Relaxed structures: In0.1875Ga0.8125As0.625Sb0.375/In0.0625Al0.5625Ga0.375As0.375Sb0.625 on InP(001)

Each layer is strained to the substrate's lattice, and an alloy is one quasirandom cell.

A superlattice of the two layers (Al15As27Ga26In7Sb21), relaxed in r2SCAN:
96
Lattice="8.3226 0 0 0 8.3226 0 0 0 35.9919" pbc="T T T"
In 4.212 8.275 0.734
Ga 4.183 4.186 0.769
In 8.261 0.051 0.858
Ga 8.286 4.122 0.892
As 2.123 4.156 2.173
As 6.182 4.178 2.266
As 2.115 8.31 2.307
As 6.192 8.3 2.447
Ga 2.19 2.107 3.59
Ga 2.101 6.199 3.632
Ga 6.11 2.123 3.693
Ga 6.206 6.19 3.753
As 0.042 6.14 5.024
As 4.104 2.089 5.137
Sb 0.03 2.165 5.069
As 4.105 6.228 5.117
Ga 4.066 4.169 6.511
Ga 4.075 8.311 6.528
Ga 0.112 4.272 6.6
In 0.099 8.2 6.625
As 2.121 4.198 8.028
Sb 6.222 4.206 8.028
As 2.215 8.287 8.151
Sb 6.128 8.284 8.167
Ga 2.116 2.123 9.424
Ga 2.198 6.194 9.538
Ga 6.24 2.132 9.601
Ga 6.11 6.189 9.723
Sb 0.063 2.153 11.074
Sb 4.125 2.177 11.104
As 4.105 6.135 11.117
Sb 0.039 6.179 11.08
Ga 0.034 4.171 12.746
Ga 4.132 4.255 12.691
In 4.121 8.224 12.692
In 0.042 0.004 12.81
As 6.223 4.191 14.076
As 2.107 4.198 14.154
As 6.206 8.298 14.271
As 2.121 8.296 14.384
Ga 6.156 2.131 15.499
Ga 2.182 2.152 15.582
Ga 6.237 6.192 15.585
Ga 2.088 6.176 15.691
As 4.203 2.14 17.005
Sb 8.299 2.129 17.03
As 4.211 6.188 17.025
As 8.275 6.176 17.021
Al 4.205 0.009 18.298
Al 8.289 8.195 18.422
Al 4.272 4.157 18.468
Ga 8.209 4.258 18.582
Sb 2.127 8.228 19.897
Sb 6.205 0.006 20.011
Sb 2.107 4.244 19.988
As 6.198 4.159 20.044
Al 6.132 6.15 21.506
In 2.068 2.041 21.645
Al 6.234 2.173 21.556
Al 2.215 6.272 21.633
As 4.283 2.079 23.069
As 8.188 2.07 23.08
As 4.216 6.252 23.059
Sb 8.295 6.253 23.051
Ga 4.187 4.157 24.42
Al 4.279 0.017 24.469
Ga 8.306 4.054 24.51
Ga 8.196 0.104 24.581
Sb 2.101 0.046 26.022
As 6.195 0.052 26.029
Sb 2.114 4.12 26.019
Sb 6.216 4.149 26.05
Al 6.229 6.378 27.456
Ga 6.152 2.001 27.57
Al 2.073 6.236 27.578
Ga 2.19 2.091 27.677
As 4.21 2.07 29.109
Sb 8.294 2.063 29.125
Sb 8.26 6.249 29.119
Sb 4.205 6.251 29.118
Al 4.185 0.117 30.603
Al 4.292 4.043 30.604
Ga 8.174 4.156 30.709
Al 8.301 8.312 30.738
Sb 2.097 4.187 32.074
As 6.192 4.103 32.202
Sb 2.125 8.285 32.231
Sb 6.198 0.045 32.309
Al 6.125 6.091 33.672
Al 6.231 2.223 33.84
Al 2.204 6.172 33.776
In 2.054 2.141 33.929
As 4.196 6.105 35.201
Sb 8.296 6.133 35.202
As 4.272 2.193 35.331
As 8.18 2.206 35.364
